Relaxed crystal structures

BaCd2V2O8 (P-3), relaxed in r2SCAN:
{"group": "P-3", "cell": {"a": 5.699, "c": 8.602}, "sites": [["Ba", "1a", 0, 0, 0], ["Cd", "2d", "1/3", "2/3", 0.3042], ["V", "2d", "1/3", "2/3", 0.7441], ["O", "2d", "1/3", "2/3", 0.5494], ["O", "6g", 0.0352, 0.3978, 0.8117]]}

K2BaW2O8 (R-3m), relaxed in r2SCAN:
{"group": "R-3m", "cell": {"a": 6.043, "c": 21.365}, "sites": [["Ba", "3a", 0, 0, 0], ["K", "6c", 0, 0, 0.1954], ["W", "6c", 0, 0, 0.4037], ["O", "6c", 0, 0, 0.3206], ["O", "18h", 0.8387, 0.1613, 0.4303]]}

Li2BaW2O8 (P-3), relaxed in r2SCAN:
{"group": "P-3", "cell": {"a": 5.667, "c": 8.122}, "sites": [["Ba", "1a", 0, 0, 0], ["Li", "2d", "1/3", "2/3", 0.279], ["W", "2d", "1/3", "2/3", 0.7247], ["O", "2d", "1/3", "2/3", 0.5098], ["O", "6g", 0.0176, 0.3961, 0.8024]]}

Li2BaW2O8 (P321), relaxed in r2SCAN:
{"group": "P321", "cell": {"a": 5.63, "c": 8.221}, "sites": [["Ba", "1a", 0, 0, 0], ["Li", "2d", "1/3", "2/3", 0.2822], ["W", "2d", "1/3", "2/3", 0.7225], ["O", "2d", "1/3", "2/3", 0.5102], ["O", "6g", 0.017, 0.3928, 0.7998]]}

Na2BaW2O8 (P-3), relaxed in r2SCAN:
{"group": "P-3", "cell": {"a": 5.971, "c": 8.619}, "sites": [["Ba", "1a", 0, 0, 0], ["Na", "2d", "1/3", "2/3", 0.2927], ["W", "2d", "1/3", "2/3", 0.7518], ["O", "2d", "1/3", "2/3", 0.5491], ["O", "6g", 0.0423, 0.3915, 0.82]]}

Na2BaW2O8 (R-3), relaxed in r2SCAN:
{"group": "R-3", "cell": {"a": 5.638, "c": 21.53}, "sites": [["Ba", "3a", 0, 0, 0], ["Na", "6c", 0, 0, 0.183], ["W", "6c", 0, 0, 0.4128], ["O", "6c", 0, 0, 0.3306], ["O", "18f", 0.2691, 0.3381, 0.1044]]}
